Relaxed structures from a DFT study of interstitial O at the coincidence interface of B20 CoSi(001) with O-terminated α-quartz SiO2(0001)

They can include metastable forms and reference structures, such as a clean host or a free molecule. Learned potentials proposed many of the starting structures, and made any amorphous part.

A periodic cell (Co81O85Si116, net moment 21.4 μB), relaxed in r2SCAN with the first 53 atoms held:
282
Lattice="8.7644 0 0 -4.3822 17.5288 0 0.4487 0.4788 22.386" pbc="T T T"
Si 4.961 2.106 0.055
Si 5.24 7.024 0.192
Co 1.742 8.999 0.379
Si 0.798 11.449 0.407
Si 0.875 2.585 0.453
Si -3.545 15.672 0.505
Si 0.904 15.664 0.513
Co 1.72 0.313 0.612
Co 6.08 4.742 0.554
Co 1.71 4.808 0.555
Si 0.775 6.864 0.585
Co 6.117 9.206 0.722
Co 1.696 13.531 0.729
Co 6.09 0.322 0.773
Co -2.66 13.545 0.801
Si -0.496 4.602 1.247
Si 8.269 0.207 1.279
Si -0.508 8.976 1.32
Si 3.877 13.313 1.329
Si 3.868 0.141 1.441
Co 3.057 2.437 1.383
Si 3.843 4.599 1.356
Co -1.408 6.84 1.446
Co 3.075 6.915 1.446
Si 3.875 9.056 1.356
Co -1.292 11.284 1.366
Si -0.504 13.457 1.439
Co 7.423 2.461 1.516
Co 2.893 11.208 1.535
Co -1.381 15.606 1.588
Co 3.031 15.618 1.562
Si 5.923 9.866 20.24
Si 1.779 1.91 20.289
Si 1.935 6.838 20.293
Si 1.665 12.05 20.29
Si -2.712 14.77 20.303
Si 1.408 17.558 20.334
Si 5.902 5.007 20.362
O 5.599 11.293 20.96
O 2.257 5.487 21.055
O 2.32 0.68 21.152
O 5.605 1.396 21.216
O 0.958 2.953 21.24
O -2.026 13.551 21.185
O 5.63 6.295 21.336
O 5.339 15.816 21.296
O 1.158 16.252 21.252
O 1.503 8 21.426
O 6.083 8.739 21.401
O 1.635 10.843 21.438
O 1.351 13.187 21.415
O 6.093 3.86 21.544
Si -2.283 12.115 22.076
Co 0.813 1.575 2.697
Co 5.179 1.583 2.746
Si 1.7 3.805 2.695
Si 6.034 3.778 2.687
Co 0.805 5.933 2.731
Co 5.169 5.919 2.717
Si 1.689 8.176 2.709
Si 6.028 8.15 2.748
Co 0.771 10.276 2.668
Co 5.177 10.333 2.792
Si -2.735 12.514 2.772
Si 1.659 12.563 2.795
Co 0.791 14.719 2.846
Co 5.146 14.703 2.793
Si 1.69 16.943 2.809
Si -2.722 16.954 2.776
Si -1.34 5.967 3.539
Si -1.364 10.353 3.538
Si 3.038 1.605 3.56
Si 7.432 1.595 3.573
Co -0.426 3.723 3.644
Co 3.928 3.724 3.626
Si 3.043 5.978 3.555
Co -0.438 8.115 3.64
Si 3.037 10.348 3.586
Si -1.358 14.739 3.637
Si 3.037 14.745 3.628
Co 3.93 8.106 3.653
Co -0.45 12.472 3.666
Co 3.913 12.486 3.705
Co -0.433 16.888 3.708
Co 3.94 16.9 3.675
Co 1.724 0.301 4.917
Co 6.111 0.303 4.942
Co 1.745 4.649 4.89
Co 6.121 4.639 4.859
Si 0.861 6.782 4.948
Co 6.101 9.023 4.904
Co 1.721 9.058 4.895
Co -2.67 13.425 4.928
Co 1.728 13.408 4.95
Si 0.873 2.426 4.973
Si 5.227 2.423 4.958
Si 5.24 6.775 4.957
Si 0.837 11.17 4.982
Si 5.25 11.176 4.988
Si -3.547 15.575 5.002
Si 0.85 15.573 5.055
Si 3.835 0.233 5.844
Si 8.242 0.23 5.823
Co 7.349 2.488 5.807
Si -0.516 4.621 5.76
Si 3.868 4.596 5.778
Co -1.383 6.844 5.794
Co 2.986 6.843 5.82
Si -0.536 8.992 5.782
Si 3.857 8.973 5.789
Co -1.382 11.223 5.844
Si -0.506 13.377 5.796
Si 3.86 13.393 5.819
Co -1.407 15.653 5.827
Co 3.006 2.455 5.856
Co 2.947 11.254 5.861
Co 2.977 15.64 5.858
Co 5.197 1.523 7.082
Co 0.769 1.563 7.102
Co 0.824 5.91 7.07
Co 5.18 5.915 7.089
Si 6.07 8.162 7.14
Co 0.828 10.256 7.091
Co 5.148 10.303 7.104
Co 5.15 14.733 7.145
Si 1.687 3.766 7.18
Si 6.075 3.755 7.223
Si 1.681 8.124 7.188
Si -2.73 12.548 7.17
Co 0.822 14.703 7.189
Si -2.732 16.955 7.217
Si 1.651 16.957 7.317
Si 1.656 12.513 7.386
Si -1.393 14.665 7.795
Si 2.991 14.727 7.947
Si 7.387 1.544 7.953
Co 3.923 3.74 7.996
Co -0.435 3.81 7.97
Si -1.284 6.03 7.971
Si 3.02 5.978 7.966
Co -0.437 8.123 7.997
Si 3.014 10.336 7.964
Co 3.922 12.498 7.985
Co -0.552 12.595 7.998
Si 3.136 1.598 8.052
Co 3.916 8.128 8.063
Si -1.224 10.423 8.054
Co 3.885 16.949 8.076
Co -0.526 16.831 8.229
Co 6.143 4.76 9.24
Co 6.157 9.114 9.197
Co 1.677 0.437 9.257
Si 5.33 6.867 9.339
Co 1.728 9.005 9.34
Co -2.73 13.438 9.321
Co 1.701 4.675 9.376
Si 5.24 11.174 9.445
Co 1.74 16.039 9.445
Si 0.668 2.44 9.511
Co 0.692 11.229 9.489
Co 5.409 0.892 9.616
Co 1.988 13.451 9.568
Si -2.523 15.754 9.619
Co -0.25 14.538 9.746
Co 7.111 2.679 9.815
Co 4.1 15.16 9.838
Si 0.855 6.951 9.895
Si 4.007 4.766 9.962
Co 2.977 11.151 10.011
Si -0.518 9.165 10.142
Co 2.995 2.486 10.208
Si -0.561 4.75 10.181
Co 3.139 6.847 10.166
Co -1.337 7.023 10.168
Si 4.044 9.139 10.206
Si 3.212 17.712 10.178
Si -1.069 12.385 10.357
Si -0.855 17.657 10.513
Si 4.101 12.997 10.587
Si 1.652 14.831 11.298
Si 5.644 2.2 11.396
Si 1.618 10.061 11.376
Si 1.629 5.028 11.549
O 1.612 6.69 11.523
O 4.114 8.249 11.667
O 3.765 17.727 11.75
O 4.239 2.927 11.979
O -0.033 4.773 11.981
O 7.091 6.844 12.031
O 0.01 9.854 12.016
O -1.361 12.044 11.953
O -1.145 17.054 12.036
O 0.175 14.843 12.077
O 4.4 12.953 12.214
O 2.635 14.868 12.604
O 6.389 1.85 12.82
O 2.315 9.693 12.817
O 2.402 4.507 12.866
Si -0.868 5.902 12.995
Si -0.722 10.991 12.995
Si 7.75 0.99 13.111
Si 3.47 8.608 13.136
Si -0.546 15.942 13.051
Si 3.591 13.782 13.333
Si 3.516 3.445 13.359
O 0.195 1.929 13.641
O 7.019 4.919 13.913
O 0.238 6.621 13.92
O 2.843 7.34 13.912
O -1.776 10.17 13.853
O 0.317 11.765 13.944
O -1.631 15.136 13.914
O 0.476 16.699 14.028
O 2.786 2.201 14.06
O 4.563 9.279 14.086
O 2.744 12.747 14.218
O 4.601 14.608 14.243
O 4.532 4.182 14.334
O 3.011 17.476 14.285
Si 1.348 1.976 14.783
Si 1.527 6.999 14.802
Si 5.932 9.53 14.874
Si -2.73 14.574 14.949
Si 5.965 4.466 15.024
Si 1.484 12.15 15.001
Si 1.679 17.004 15.059
O 1.393 0.557 15.528
O 6.488 8.139 15.487
O -2.393 13.068 15.456
O 6.484 3.109 15.715
O 1.882 5.74 15.731
O 1.161 8.287 15.709
O 1.115 3.193 15.817
O 1.969 10.816 15.756
O 2.067 15.643 15.824
O 5.576 0.638 16.077
O 5.768 5.642 16.107
O 5.661 10.581 16.065
O 0.962 13.25 16.077
O -2.851 15.515 16.239
Si 1.472 9.562 16.637
Si 5.92 12.062 16.648
Si 1.452 4.516 16.687
Si 6.088 7.114 16.68
Si -2.986 17.034 16.748
Si 5.991 2.023 16.811
Si 1.445 14.588 16.873
O 4.547 12.554 17.338
O 4.747 7.667 17.381
O 0.099 9.986 17.379
O 0.11 4.881 17.512
O 4.726 2.634 17.59
O 0.164 15.273 17.567
O 4.401 17.148 17.587
O -1.658 17.288 17.625
O 2.712 4.316 17.663
O 7.31 7.012 17.734
O 2.634 9.242 17.701
O -1.653 11.971 17.742
O 7.229 1.771 17.805
O 2.6 14.237 17.949
Si 3.824 8.453 18.437
Si -0.62 10.949 18.448
Si -0.515 5.961 18.541
Si 3.794 13.324 18.544
Si -0.653 16.347 18.469
Si 8.193 0.746 18.599
Si 3.805 3.544 18.555
O 0.712 1.547 19.124
O 0.372 17.414 19.114
O 4.73 9.537 19.228
O 0.48 11.845 19.225
O 4.756 4.629 19.318
O 0.676 6.768 19.256
O 4.9 14.182 19.333
O 3.214 7.41 19.484
O -1.425 10 19.482
O 3.071 12.249 19.534
O -1.514 15.451 19.492
O 3.068 2.627 19.623
O 7.313 5.188 19.617
O 2.926 17.573 19.754

A periodic cell (Co81O85Si116, net moment 20 μB), relaxed in r2SCAN with the first 53 atoms held:
282
Lattice="8.7644 0 0 -4.3822 17.5288 0 0.4487 0.4788 22.386" pbc="T T T"
Si 4.961 2.106 0.055
Si 5.24 7.024 0.192
Co 1.742 8.999 0.379
Si 0.798 11.449 0.407
Si 0.875 2.585 0.453
Si -3.545 15.672 0.505
Si 0.904 15.664 0.513
Co 1.72 0.313 0.612
Co 6.08 4.742 0.554
Co 1.71 4.808 0.555
Si 0.775 6.864 0.585
Co 6.117 9.206 0.722
Co 1.696 13.531 0.729
Co 6.09 0.322 0.773
Co -2.66 13.545 0.801
Si -0.496 4.602 1.247
Si 8.269 0.207 1.279
Si -0.508 8.976 1.32
Si 3.877 13.313 1.329
Si 3.868 0.141 1.441
Co 3.057 2.437 1.383
Si 3.843 4.599 1.356
Co -1.408 6.84 1.446
Co 3.075 6.915 1.446
Si 3.875 9.056 1.356
Co -1.292 11.284 1.366
Si -0.504 13.457 1.439
Co 7.423 2.461 1.516
Co 2.893 11.208 1.535
Co -1.381 15.606 1.588
Co 3.031 15.618 1.562
Si 5.923 9.866 20.24
Si 1.779 1.91 20.289
Si 1.935 6.838 20.293
Si 1.665 12.05 20.29
Si -2.712 14.77 20.303
Si 1.408 17.558 20.334
Si 5.902 5.007 20.362
O 5.599 11.293 20.96
O 2.257 5.487 21.055
O 2.32 0.68 21.152
O 5.605 1.396 21.216
O 0.958 2.953 21.24
O -2.026 13.551 21.185
O 5.63 6.295 21.336
O 5.339 15.816 21.296
O 1.158 16.252 21.252
O 1.503 8 21.426
O 6.083 8.739 21.401
O 1.635 10.843 21.438
O 1.351 13.187 21.415
O 6.093 3.86 21.544
Si -2.283 12.115 22.076
Co 0.81 1.575 2.699
Co 5.175 1.583 2.748
Si 1.698 3.804 2.697
Si 6.029 3.776 2.686
Co 0.802 5.929 2.733
Co 5.165 5.918 2.717
Si 1.685 8.174 2.706
Si 6.023 8.151 2.745
Co 0.768 10.278 2.666
Co 5.172 10.336 2.788
Si -2.739 12.515 2.772
Si 1.655 12.562 2.794
Co 0.786 14.72 2.847
Co 5.142 14.703 2.794
Si 1.687 16.943 2.81
Si -2.725 16.954 2.777
Si -1.345 5.966 3.537
Si -1.37 10.352 3.534
Si 3.033 1.604 3.561
Si 7.427 1.593 3.573
Co -0.432 3.721 3.647
Co 3.922 3.724 3.627
Si 3.037 5.976 3.558
Co -0.44 8.112 3.634
Co 3.923 8.108 3.647
Si 3.031 10.348 3.585
Si -1.365 14.739 3.639
Si 3.032 14.745 3.629
Co -0.456 12.473 3.664
Co 3.906 12.487 3.704
Co -0.439 16.889 3.71
Co 3.937 16.9 3.676
Co 1.715 0.304 4.923
Co 6.102 0.308 4.946
Co 1.732 4.646 4.895
Co 6.114 4.636 4.857
Si 5.228 6.774 4.949
Co 6.088 9.027 4.897
Co 1.712 9.057 4.889
Co -2.679 13.424 4.93
Co 1.719 13.406 4.949
Si 0.864 2.424 4.975
Si 5.216 2.423 4.963
Si 0.852 6.78 4.952
Si 0.828 11.17 4.979
Si 5.24 11.177 4.986
Si -3.557 15.572 5.006
Si 0.84 15.573 5.055
Si 3.826 0.23 5.85
Si 8.224 0.224 5.827
Co 7.338 2.491 5.819
Si -0.522 4.625 5.76
Si 3.858 4.59 5.784
Co -1.395 6.841 5.786
Co 2.979 6.838 5.818
Si -0.547 8.996 5.764
Si 3.849 8.974 5.781
Co -1.393 11.227 5.84
Si -0.516 13.374 5.797
Si 3.85 13.389 5.821
Co -1.417 15.652 5.83
Co 2.997 2.451 5.864
Co 2.936 11.252 5.861
Co 2.965 15.636 5.86
Co 5.181 1.526 7.089
Co 0.741 1.558 7.1
Co 0.81 5.913 7.098
Co 5.174 5.914 7.079
Si 6.048 8.165 7.119
Co 0.813 10.253 7.086
Co 5.131 10.31 7.102
Co 5.135 14.73 7.15
Si 1.673 3.752 7.169
Si 6.053 3.755 7.236
Si 1.684 8.137 7.173
Si -2.744 12.545 7.175
Co 0.803 14.698 7.184
Si -2.747 16.951 7.22
Si 1.638 16.955 7.316
Si 1.642 12.507 7.38
Si -1.41 14.662 7.799
Si 7.431 6.018 7.948
Si 2.969 14.719 7.944
Si 7.361 1.55 7.976
Co 3.919 3.74 8.03
Co -0.462 3.797 7.96
Si 3.037 5.963 7.965
Co -0.459 8.122 7.964
Co 3.902 8.139 8.036
Si 2.989 10.324 7.967
Si -1.252 10.426 8.034
Co 3.904 12.494 7.989
Co -0.558 12.593 8.011
Si 3.128 1.609 8.075
Co 3.865 16.945 8.084
Co -0.532 16.829 8.222
Co 6.133 9.108 9.177
Co 1.673 0.431 9.252
Co 1.657 4.647 9.304
Co 6.119 4.768 9.278
Si 5.293 6.874 9.333
Co -2.743 13.426 9.328
Co 1.715 8.985 9.383
Si 5.217 11.164 9.445
Co 1.719 16.026 9.444
Si 0.62 2.406 9.514
Si 0.812 6.829 9.463
Co 0.664 11.192 9.492
Co 5.433 0.878 9.609
Co 1.953 13.438 9.565
Si -2.558 15.748 9.617
Co -0.273 14.55 9.748
Co 7.101 2.706 9.849
Co 4.073 15.132 9.834
Si 4.009 4.779 10.045
Co 2.939 11.145 10.005
Co 3.007 6.878 10.102
Co -1.339 7.02 10.143
Si -0.53 9.145 10.079
Si -0.523 4.782 10.179
Si 4.018 9.133 10.203
Si 3.208 17.677 10.183
Co 2.916 2.495 10.257
Si -1.064 12.387 10.369
Si -0.845 17.632 10.49
Si 4.075 12.982 10.586
Si 1.634 14.819 11.296
Si 5.659 2.136 11.424
Si 1.571 10.063 11.409
Si 1.869 4.634 11.542
O 3.373 5.472 11.52
O 4.151 8.33 11.691
O 3.783 17.684 11.742
O 0.184 4.963 11.917
O 4.202 2.726 12.027
O 7.118 6.822 11.994
O -1.344 12.069 11.967
O -1.134 17.044 12.021
O 0.018 9.867 12.106
O 0.164 14.82 12.09
O 4.369 12.927 12.215
O 2.641 14.878 12.583
O 6.448 1.823 12.833
O 2.35 9.765 12.83
O 2.154 3.965 13.008
Si -0.821 5.9 12.961
Si -0.769 10.991 13.027
Si -0.559 15.93 13.05
Si 7.801 0.943 13.116
Si 3.451 8.622 13.136
Si 3.558 13.767 13.326
Si 3.516 3.2 13.45
O 0.285 1.835 13.632
O 7.07 4.837 13.807
O 2.727 7.308 13.751
O -1.914 10.182 13.783
O 0.185 6.681 13.935
O -1.671 15.147 13.906
O 0.473 16.67 14.028
O 0.211 11.735 14.06
O 4.488 9.164 14.219
O 2.652 12.749 14.168
O 2.928 1.95 14.283
O 4.547 4.1 14.271
O 4.572 14.558 14.265
O 3.022 17.43 14.276
Si 1.387 1.886 14.832
Si 1.509 7.002 14.782
Si 5.991 4.434 14.933
Si 5.9 9.516 14.888
Si -2.746 14.545 14.947
Si 1.442 12.146 15.025
Si 1.679 16.99 15.05
O -2.387 13.039 15.437
O 6.541 8.165 15.502
O 1.26 0.495 15.611
O 6.51 3.116 15.702
O 1.864 5.726 15.689
O 1.219 8.295 15.698
O 1.15 3.159 15.799
O 1.986 10.833 15.776
O 2.063 15.642 15.839
O 5.577 0.646 16.04
O 5.786 5.66 15.962
O 5.649 10.572 16.076
O 0.96 13.25 16.109
O -2.858 15.452 16.263
Si 6.116 7.087 16.638
Si 1.507 9.564 16.642
Si 5.93 12.051 16.646
Si 1.486 4.488 16.658
Si 6.027 2.013 16.788
Si -3.006 16.959 16.801
Si 1.454 14.587 16.892
O 4.564 12.553 17.343
O 4.782 7.615 17.382
O 0.134 9.961 17.4
O 0.169 4.831 17.536
O 4.793 2.616 17.623
O 2.781 4.303 17.595
O 0.178 15.261 17.598
O -1.648 17.258 17.614
O 7.285 1.707 17.741
O 7.337 6.935 17.682
O 2.68 9.227 17.684
O -1.631 11.953 17.725
O 4.421 17.032 17.702
O 2.616 14.237 17.958
Si 3.855 8.421 18.425
Si -0.607 10.935 18.448
Si 3.831 3.532 18.54
Si -0.492 5.919 18.535
Si 3.804 13.316 18.547
Si -0.644 16.34 18.48
Si 8.21 0.709 18.612
O 0.717 1.538 19.123
O 0.375 17.419 19.113
O 4.749 9.514 19.217
O 0.482 11.845 19.225
O 4.755 4.63 19.319
O 0.675 6.758 19.257
O 4.907 14.173 19.338
O 3.216 7.399 19.477
O -1.421 10 19.485
O 3.074 12.242 19.535
O -1.509 15.455 19.506
O 3.055 2.634 19.6
O 7.316 5.172 19.613
O 2.927 17.587 19.779

A periodic cell (Co81O85Si116, net moment 24.1 μB), relaxed in r2SCAN with the first 53 atoms held:
282
Lattice="8.7644 0 0 -4.3822 17.5288 0 0.4487 0.4788 22.386" pbc="T T T"
Si 4.961 2.106 0.055
Si 5.24 7.024 0.192
Co 1.742 8.999 0.379
Si 0.798 11.449 0.407
Si 0.875 2.585 0.453
Si -3.545 15.672 0.505
Si 0.904 15.664 0.513
Co 1.72 0.313 0.612
Co 6.08 4.742 0.554
Co 1.71 4.808 0.555
Si 0.775 6.864 0.585
Co 6.117 9.206 0.722
Co 1.696 13.531 0.729
Co 6.09 0.322 0.773
Co -2.66 13.545 0.801
Si -0.496 4.602 1.247
Si 8.269 0.207 1.279
Si -0.508 8.976 1.32
Si 3.877 13.313 1.329
Si 3.868 0.141 1.441
Co 3.057 2.437 1.383
Si 3.843 4.599 1.356
Co -1.408 6.84 1.446
Co 3.075 6.915 1.446
Si 3.875 9.056 1.356
Co -1.292 11.284 1.366
Si -0.504 13.457 1.439
Co 7.423 2.461 1.516
Co 2.893 11.208 1.535
Co -1.381 15.606 1.588
Co 3.031 15.618 1.562
Si 5.923 9.866 20.24
Si 1.779 1.91 20.289
Si 1.935 6.838 20.293
Si 1.665 12.05 20.29
Si -2.712 14.77 20.303
Si 1.408 17.558 20.334
Si 5.902 5.007 20.362
O 5.599 11.293 20.96
O 2.257 5.487 21.055
O 2.32 0.68 21.152
O 5.605 1.396 21.216
O 0.958 2.953 21.24
O -2.026 13.551 21.185
O 5.63 6.295 21.336
O 5.339 15.816 21.296
O 1.158 16.252 21.252
O 1.503 8 21.426
O 6.083 8.739 21.401
O 1.635 10.843 21.438
O 1.351 13.187 21.415
O 6.093 3.86 21.544
Si -2.283 12.115 22.076
Co 0.817 1.567 2.697
Co 5.186 1.576 2.746
Si 1.703 3.801 2.691
Si 6.038 3.772 2.685
Co 0.811 5.927 2.729
Co 5.173 5.912 2.715
Si 1.689 8.174 2.708
Si 6.032 8.152 2.748
Co 0.772 10.277 2.667
Co 5.179 10.335 2.789
Si -2.733 12.511 2.775
Si 1.659 12.559 2.797
Co 5.149 14.698 2.798
Si -2.72 16.947 2.778
Si 1.693 16.937 2.812
Co 0.793 14.715 2.851
Si -1.333 5.963 3.535
Si -1.364 10.346 3.538
Si 3.046 1.593 3.554
Si 7.441 1.583 3.569
Co -0.423 3.711 3.643
Co 3.937 3.713 3.628
Si 3.047 5.976 3.551
Co -0.433 8.111 3.635
Co 3.932 8.106 3.642
Si 3.039 10.343 3.584
Si -1.357 14.732 3.643
Si 3.04 14.738 3.632
Co -0.449 12.467 3.672
Co 3.912 12.481 3.71
Co -0.429 16.878 3.717
Co 3.951 16.888 3.687
Co 1.739 0.294 4.927
Co 6.13 0.301 4.949
Co 1.749 4.638 4.877
Co 6.136 4.624 4.856
Si 0.865 6.776 4.949
Si 5.242 6.767 4.944
Co 6.092 9.02 4.905
Co 1.724 9.051 4.894
Co -2.665 13.412 4.939
Si 0.883 2.414 4.96
Si 5.241 2.409 4.96
Si 0.839 11.162 4.983
Si 5.249 11.168 4.992
Co 1.733 13.398 4.957
Si -3.54 15.557 5.017
Si 0.858 15.563 5.065
Si 8.242 0.206 5.849
Co 3.014 2.426 5.842
Co 7.374 2.477 5.837
Si -0.494 4.616 5.751
Si 3.876 4.589 5.763
Co -1.383 6.821 5.781
Co 3.001 6.833 5.806
Si -0.54 8.985 5.763
Si 3.862 8.963 5.784
Co -1.381 11.217 5.848
Si -0.502 13.363 5.812
Si 3.864 13.376 5.834
Co -1.396 15.636 5.844
Si 3.853 0.213 5.864
Co 2.949 11.24 5.869
Co 2.982 15.623 5.874
Co 0.79 1.547 7.079
Co 5.223 1.514 7.083
Si 1.709 3.753 7.128
Co 0.831 5.911 7.09
Co 5.207 5.899 7.078
Si 6.056 8.14 7.122
Co 0.824 10.242 7.091
Co 5.141 10.288 7.113
Si 6.076 3.739 7.207
Si 1.698 8.123 7.165
Si -2.725 12.531 7.192
Co 0.826 14.684 7.197
Co 5.161 14.709 7.159
Si -2.71 16.932 7.233
Si 1.683 16.954 7.345
Si 1.66 12.493 7.392
Si -1.382 14.65 7.826
Co 3.938 3.734 7.946
Si 3.051 5.962 7.939
Si 7.455 6 7.941
Si 7.416 1.561 8.027
Co -0.396 3.762 7.952
Co -0.451 8.109 7.951
Si 3.004 10.301 7.97
Si -1.254 10.403 8.032
Co 3.921 12.47 8.005
Co -0.537 12.567 8.032
Si 2.994 14.706 7.96
Si 3.187 1.593 8.089
Co 3.909 8.074 8.068
Co 3.907 16.929 8.101
Co -0.475 16.821 8.242
Co 1.731 0.4 9.245
Co 6.134 9.06 9.187
Co 1.726 4.664 9.258
Co 6.168 4.709 9.265
Si 0.841 6.841 9.449
Si 5.3 6.8 9.366
Co 1.748 8.954 9.378
Co -2.724 13.4 9.351
Si 0.821 2.43 9.525
Si 5.234 11.129 9.464
Co 0.672 11.151 9.521
Co 1.768 16.026 9.475
Co 5.486 0.907 9.648
Co 1.967 13.412 9.577
Si -2.545 15.735 9.642
Co -0.246 14.534 9.772
Co 7.396 2.631 9.944
Si 3.994 4.716 9.941
Co 4.09 15.095 9.854
Si -0.513 9.1 10.032
Co 2.966 11.094 10.021
Si -0.404 4.769 10.137
Co -1.317 6.97 10.127
Co 3.082 2.593 10.195
Co 2.977 6.71 10.245
Si 4.018 9.055 10.172
Si 3.269 17.707 10.218
Si -1.045 12.373 10.403
Si -0.823 17.7 10.508
Si 4.08 12.947 10.603
O 6.247 3.693 11.107
Si 1.663 14.783 11.321
Si 1.915 5.116 11.438
Si 5.584 2.221 11.496
Si 1.627 10.045 11.461
O 4.027 8.068 11.588
O 3.854 17.694 11.78
O 0.202 4.937 11.871
O 7.117 6.789 11.996
O -1.323 12.08 12.008
O 0.164 14.887 12.048
O -1.115 17.109 12.039
O 4.074 2.588 12.134
O 4.341 12.837 12.232
O 0.159 9.962 12.256
O 2.591 14.759 12.663
O 6.44 1.774 12.835
O 2.502 4.547 12.841
O 2.497 9.701 12.822
Si -0.706 5.952 12.933
Si 7.826 0.979 13.13
Si 3.611 8.574 13.103
Si -0.585 11.136 13.1
Si -0.485 16.007 13.052
Si 3.568 3.471 13.411
Si 3.651 13.756 13.362
O 0.272 1.946 13.638
O 0.451 6.807 13.677
O 4.862 9.238 13.836
O 0.467 12.046 13.913
O 7.341 4.978 13.999
O 3.002 7.373 13.992
O -1.5 15.217 14.015
O 0.599 16.763 13.96
O 4.771 4.256 14.109
O -1.563 10.372 14.099
O 4.743 14.68 14.061
O 3.123 17.481 14.335
O 2.821 2.433 14.371
O 2.945 12.801 14.444
Si 1.617 7.012 14.771
Si 1.335 2.028 14.869
Si 6.029 9.607 14.874
Si -2.682 14.622 14.935
Si 6.122 4.531 14.953
Si 1.585 12.218 15.069
Si 1.748 17.045 15.056
O 1.428 0.568 15.526
O -2.407 13.106 15.454
O 1.819 5.656 15.609
O 6.561 8.243 15.56
O 6.524 3.173 15.718
O 1.928 10.786 15.715
O 1.215 8.23 15.756
O 2.073 15.675 15.84
O 0.944 3.155 15.956
O 5.823 5.722 16.006
O 5.502 10.631 16.007
O 5.624 0.691 16.051
O 1.039 13.255 16.189
O -2.922 15.529 16.234
Si 1.468 9.553 16.64
Si 5.872 12.082 16.622
Si 1.395 4.525 16.688
Si 6.087 7.165 16.675
Si -3.014 17.052 16.746
Si 5.997 2.084 16.795
Si 1.468 14.642 16.919
O 4.699 7.675 17.326
O 4.52 12.604 17.332
O 0.093 9.968 17.379
O 4.699 2.683 17.537
O 0.081 4.984 17.501
O 0.159 15.31 17.57
O 4.359 17.203 17.553
O -1.698 17.283 17.648
O 2.68 4.36 17.651
O 2.629 9.287 17.722
O -1.685 11.924 17.698
O 7.193 1.83 17.845
O 7.236 7.052 17.806
O 2.612 14.332 18.019
Si 3.815 8.458 18.423
Si -0.628 10.945 18.437
Si 3.783 3.57 18.53
Si -0.669 16.364 18.483
Si 8.169 0.781 18.595
Si -0.544 6.012 18.569
Si 3.784 13.357 18.554
O 0.699 1.552 19.134
O 0.354 17.434 19.126
O 4.743 9.52 19.219
O 0.472 11.843 19.222
O 4.754 4.632 19.312
O 0.655 6.803 19.282
O 4.909 14.183 19.34
O 3.205 7.405 19.464
O -1.423 10.007 19.488
O 3.063 12.261 19.524
O -1.505 15.448 19.506
O 3.052 2.636 19.592
O 7.32 5.186 19.635
O 2.918 17.575 19.744
